Relaxed surfaces of OCu12Ni6 (P21/m)

Miller indices refer to the conventional cell with roughly a = 4.4 Å, b = 5.0 Å, c = 19.3 Å, beta = 90.1°. A slab's termination, or an adsorbate's site, needn't be the most stable one. Unless it was free, the lattice is the bulk crystal's, which may come from another functional.

A (001) slab (24 Cu, 12 Ni and 2 O atoms, net moment 6.8 μB), relaxed in RPBE:
38
Lattice="4.4519 0 0 0 5.1474 0 0 0 33.3341" pbc="T T F"
O 3.624 1.287 7.139
Cu 2.849 2.625 8.238
Cu 2.849 5.096 8.238
Cu 0.672 1.287 8.319
Cu 0.654 3.861 8.415
Cu 2.129 1.287 10.42
Cu 2.166 3.861 10.393
Cu 4.362 0.007 10.47
Cu 4.362 2.567 10.47
Cu 3.617 1.287 12.575
Cu 1.405 2.579 12.565
Cu 3.622 3.861 12.572
Cu 1.405 5.142 12.565
Ni 0.659 1.287 14.641
Ni 2.883 0.001 14.659
Ni 2.883 2.572 14.659
Ni 0.655 3.861 14.656
Ni 4.367 0 16.667
Ni 2.138 1.287 16.666
Ni 4.367 2.574 16.667
Ni 2.143 3.861 16.668
Ni 3.626 1.287 18.678
Ni 1.398 2.575 18.675
Ni 3.622 3.861 18.693
Ni 1.398 5.146 18.675
Cu 2.876 0.005 20.769
Cu 0.659 1.287 20.762
Cu 2.876 2.568 20.769
Cu 0.664 3.861 20.759
Cu 2.116 1.287 22.941
Cu 4.371 2.58 22.864
Cu 2.152 3.861 22.914
Cu 4.371 5.141 22.864
Cu 3.627 1.287 24.919
Cu 3.609 3.861 25.015
Cu 1.432 0.051 25.096
Cu 1.432 2.522 25.096
O 0.657 3.861 26.195

A (001) slab with O added as an adsorbate (48 Cu, 24 Ni and 5 O atoms, net moment 13 μB), relaxed in RPBE with the first 42 atoms held:
77
Lattice="4.4519 5.1474 0 -4.4519 5.1474 0 0 0 33.3341" pbc="T T F"
O -0.828 1.287 5.889
O -0.828 6.434 5.889
Cu -1.603 2.625 6.988
Cu -1.603 5.096 6.988
Cu 2.849 5.096 6.988
Cu -1.603 7.772 6.988
Cu 0.672 1.287 7.069
Cu 0.672 6.434 7.069
Cu 0.654 3.861 7.165
Cu 0.654 9.008 7.165
Cu -2.286 3.861 9.143
Cu 2.166 3.861 9.143
Cu -0.09 2.567 9.22
Cu -0.09 5.154 9.22
Cu 4.362 5.154 9.22
Cu -2.323 6.434 9.17
Cu 2.129 6.434 9.17
Cu -0.09 7.714 9.22
Cu -0.835 1.287 11.325
Cu 1.405 2.579 11.315
Cu -0.83 3.861 11.322
Cu -3.047 5.142 11.315
Cu 1.405 5.142 11.315
Cu -0.835 6.434 11.325
Cu 1.405 7.727 11.315
Cu -0.83 9.008 11.322
Ni 0.659 1.287 13.391
Ni -1.569 2.572 13.409
Ni 0.655 3.861 13.406
Ni -1.569 5.149 13.409
Ni 2.883 5.149 13.409
Ni 0.659 6.434 13.391
Ni -1.569 7.72 13.409
Ni 0.655 9.008 13.406
Ni -0.085 2.574 15.417
Ni -2.309 3.861 15.418
Ni 2.143 3.861 15.418
Ni -0.085 5.147 15.417
Ni 4.367 5.147 15.417
Ni -2.314 6.434 15.416
Ni 2.138 6.434 15.416
Ni -0.085 7.721 15.417
Ni -0.826 1.287 17.424
Ni 1.397 2.573 17.429
Ni -0.827 3.858 17.435
Ni -3.055 5.148 17.429
Ni 1.397 5.145 17.421
Ni -0.827 6.434 17.43
Ni 1.397 7.724 17.421
Ni -0.827 9.01 17.435
Cu 0.649 1.287 19.52
Cu -1.576 2.569 19.508
Cu 0.661 3.864 19.515
Cu -1.569 5.145 19.507
Cu 2.875 5.152 19.508
Cu 0.67 6.434 19.513
Cu -1.569 7.723 19.507
Cu 0.661 9.005 19.515
Cu -0.075 2.589 21.623
Cu -2.306 3.869 21.649
Cu 2.146 3.852 21.649
Cu 4.377 5.132 21.623
Cu -0.084 5.164 21.63
Cu -2.337 6.434 21.619
Cu -0.084 7.705 21.63
Cu 2.176 6.434 21.693
Cu -0.683 1.287 23.73
Cu -0.874 3.83 23.722
Cu -0.912 6.434 23.695
Cu -0.874 9.038 23.722
Cu 1.446 5.183 23.759
Cu 1.446 7.686 23.759
Cu 1.31 2.738 24.962
Cu -3.142 4.983 24.962
O 0.392 4.303 25.072
O 0.392 8.566 25.072
O -2.082 6.434 25.197

A (001) slab (48 Cu, 24 Ni and 4 O atoms, net moment 13.2 μB), relaxed in RPBE with the first 42 atoms held:
76
Lattice="4.4519 5.1474 0 -4.4519 5.1474 0 0 0 33.3341" pbc="T T F"
O -0.828 1.287 5.889
O -0.828 6.434 5.889
Cu -1.603 2.625 6.988
Cu -1.603 5.096 6.988
Cu 2.849 5.096 6.988
Cu -1.603 7.772 6.988
Cu 0.672 1.287 7.069
Cu 0.672 6.434 7.069
Cu 0.654 3.861 7.165
Cu 0.654 9.008 7.165
Cu -2.286 3.861 9.143
Cu 2.166 3.861 9.143
Cu -0.09 2.567 9.22
Cu -0.09 5.154 9.22
Cu 4.362 5.154 9.22
Cu -2.323 6.434 9.17
Cu 2.129 6.434 9.17
Cu -0.09 7.714 9.22
Cu -0.835 1.287 11.325
Cu 1.405 2.579 11.315
Cu -0.83 3.861 11.322
Cu -3.047 5.142 11.315
Cu 1.405 5.142 11.315
Cu -0.835 6.434 11.325
Cu 1.405 7.727 11.315
Cu -0.83 9.008 11.322
Ni 0.659 1.287 13.391
Ni -1.569 2.572 13.409
Ni 0.655 3.861 13.406
Ni -1.569 5.149 13.409
Ni 2.883 5.149 13.409
Ni 0.659 6.434 13.391
Ni -1.569 7.72 13.409
Ni 0.655 9.008 13.406
Ni -0.085 2.574 15.417
Ni -2.309 3.861 15.418
Ni 2.143 3.861 15.418
Ni -0.085 5.147 15.417
Ni 4.367 5.147 15.417
Ni -2.314 6.434 15.416
Ni 2.138 6.434 15.416
Ni -0.085 7.721 15.417
Ni -0.826 1.287 17.428
Ni 1.398 2.575 17.426
Ni -0.83 3.861 17.444
Ni -3.054 5.147 17.426
Ni 1.398 5.146 17.426
Ni -0.826 6.434 17.428
Ni 1.398 7.722 17.426
Ni -0.83 9.008 17.444
Cu 0.66 1.287 19.515
Cu -1.575 2.568 19.521
Cu 0.665 3.861 19.511
Cu -1.576 5.153 19.522
Cu 2.877 5.153 19.521
Cu 0.66 6.434 19.514
Cu -1.576 7.715 19.522
Cu 0.665 9.008 19.511
Cu -0.075 2.581 21.616
Cu -0.075 5.141 21.615
Cu 4.377 5.14 21.616
Cu -0.075 7.728 21.615
Cu -2.295 3.861 21.666
Cu 2.157 3.86 21.666
Cu -2.332 6.434 21.695
Cu 2.122 6.434 21.69
Cu -0.815 1.287 23.67
Cu -0.816 6.434 23.672
Cu -0.833 3.86 23.763
Cu 1.441 5.198 23.842
Cu 1.441 7.671 23.842
Cu -0.833 9.008 23.763
Cu 1.441 2.523 23.853
Cu -3.011 5.198 23.853
O 0.664 3.865 24.947
O 0.664 9.004 24.947

A (001) slab with OH added as an adsorbate (48 Cu, 1 H, 24 Ni and 5 O atoms, net moment 12.7 μB), relaxed in RPBE with the first 42 atoms held:
78
Lattice="4.4519 5.1474 0 -4.4519 5.1474 0 0 0 33.3341" pbc="T T F"
O -0.828 1.287 5.889
O -0.828 6.434 5.889
Cu -1.603 2.625 6.988
Cu -1.603 5.096 6.988
Cu 2.849 5.096 6.988
Cu -1.603 7.772 6.988
Cu 0.672 1.287 7.069
Cu 0.672 6.434 7.069
Cu 0.654 3.861 7.165
Cu 0.654 9.008 7.165
Cu -2.286 3.861 9.143
Cu 2.166 3.861 9.143
Cu -0.09 2.567 9.22
Cu -0.09 5.154 9.22
Cu 4.362 5.154 9.22
Cu -2.323 6.434 9.17
Cu 2.129 6.434 9.17
Cu -0.09 7.714 9.22
Cu -0.835 1.287 11.325
Cu 1.405 2.579 11.315
Cu -0.83 3.861 11.322
Cu -3.047 5.142 11.315
Cu 1.405 5.142 11.315
Cu -0.835 6.434 11.325
Cu 1.405 7.727 11.315
Cu -0.83 9.008 11.322
Ni 0.659 1.287 13.391
Ni -1.569 2.572 13.409
Ni 0.655 3.861 13.406
Ni -1.569 5.149 13.409
Ni 2.883 5.149 13.409
Ni 0.659 6.434 13.391
Ni -1.569 7.72 13.409
Ni 0.655 9.008 13.406
Ni -0.085 2.574 15.417
Ni -2.309 3.861 15.418
Ni 2.143 3.861 15.418
Ni -0.085 5.147 15.417
Ni 4.367 5.147 15.417
Ni -2.314 6.434 15.416
Ni 2.138 6.434 15.416
Ni -0.085 7.721 15.417
Ni -0.827 1.286 17.428
Ni 1.401 2.576 17.427
Ni -0.828 3.86 17.433
Ni -3.051 5.144 17.426
Ni 1.4 5.144 17.427
Ni -0.823 6.434 17.424
Ni 1.398 7.723 17.433
Ni -0.826 9.008 17.437
Cu 0.664 1.284 19.502
Cu -1.563 2.569 19.52
Cu 0.66 3.858 19.516
Cu -1.559 5.148 19.512
Cu 2.888 5.154 19.521
Cu 0.666 6.426 19.509
Cu -1.56 7.714 19.513
Cu 0.669 9.016 19.527
Cu -2.276 3.858 21.645
Cu 2.174 3.861 21.606
Cu -2.306 6.423 21.633
Cu -0.059 7.734 21.609
Cu -0.057 2.56 21.651
Cu -0.056 5.13 21.661
Cu 4.366 5.144 21.671
Cu 2.153 6.437 21.683
Cu 1.536 2.553 23.714
Cu -0.771 6.447 23.675
Cu -0.752 1.262 23.786
Cu -0.771 3.88 23.806
Cu -2.973 5.205 23.757
Cu 1.453 5.193 23.784
Cu 1.365 7.691 23.76
Cu -0.826 9.024 24.89
O 0.98 9.057 25.035
O 1.813 3.863 25.097
O -0.833 2.53 25.295
H -0.018 2.609 25.826

A (001) slab (48 Cu, 24 Ni and 4 O atoms, net moment 13.1 μB), relaxed in RPBE with the first 42 atoms held:
76
Lattice="4.4519 5.1474 0 -4.4519 5.1474 0 0 0 33.3341" pbc="T T F"
O -0.828 1.287 5.889
O -0.828 6.434 5.889
Cu -1.603 2.625 6.988
Cu -1.603 5.096 6.988
Cu 2.849 5.096 6.988
Cu -1.603 7.772 6.988
Cu 0.672 1.287 7.069
Cu 0.672 6.434 7.069
Cu 0.654 3.861 7.165
Cu 0.654 9.008 7.165
Cu -2.286 3.861 9.143
Cu 2.166 3.861 9.143
Cu -0.09 2.567 9.22
Cu -0.09 5.154 9.22
Cu 4.362 5.154 9.22
Cu -2.323 6.434 9.17
Cu 2.129 6.434 9.17
Cu -0.09 7.714 9.22
Cu -0.835 1.287 11.325
Cu 1.405 2.579 11.315
Cu -0.83 3.861 11.322
Cu -3.047 5.142 11.315
Cu 1.405 5.142 11.315
Cu -0.835 6.434 11.325
Cu 1.405 7.727 11.315
Cu -0.83 9.008 11.322
Ni 0.659 1.287 13.391
Ni -1.569 2.572 13.409
Ni 0.655 3.861 13.406
Ni -1.569 5.149 13.409
Ni 2.883 5.149 13.409
Ni 0.659 6.434 13.391
Ni -1.569 7.72 13.409
Ni 0.655 9.008 13.406
Ni -0.085 2.574 15.417
Ni -2.309 3.861 15.418
Ni 2.143 3.861 15.418
Ni -0.085 5.147 15.417
Ni 4.367 5.147 15.417
Ni -2.314 6.434 15.416
Ni 2.138 6.434 15.416
Ni -0.085 7.721 15.417
Ni -0.826 1.285 17.424
Ni 1.398 2.573 17.431
Ni -0.829 3.86 17.437
Ni -3.055 5.146 17.426
Ni 1.395 5.146 17.429
Ni -0.83 6.433 17.432
Ni 1.397 7.721 17.429
Ni -0.827 9.006 17.437
Cu 0.654 1.281 19.513
Cu -1.57 2.566 19.513
Cu 0.656 3.864 19.519
Cu -1.576 5.146 19.519
Cu 2.875 5.148 19.508
Cu 0.654 6.432 19.52
Cu -1.577 7.722 19.524
Cu 0.663 9.006 19.521
Cu -0.06 2.582 21.614
Cu 4.352 5.131 21.615
Cu -0.09 7.72 21.631
Cu -2.285 3.831 21.657
Cu 2.147 3.87 21.67
Cu -0.094 5.153 21.651
Cu -2.311 6.44 21.66
Cu 2.123 6.435 21.658
Cu -0.829 1.282 23.656
Cu -3.053 5.154 23.672
Cu 1.385 2.5 23.829
Cu -0.885 3.854 23.797
Cu 1.451 5.182 23.809
Cu -0.874 6.41 23.814
Cu 1.438 7.73 23.821
Cu -0.81 9.075 23.842
O 0.646 3.869 24.92
O -0.085 7.712 24.959
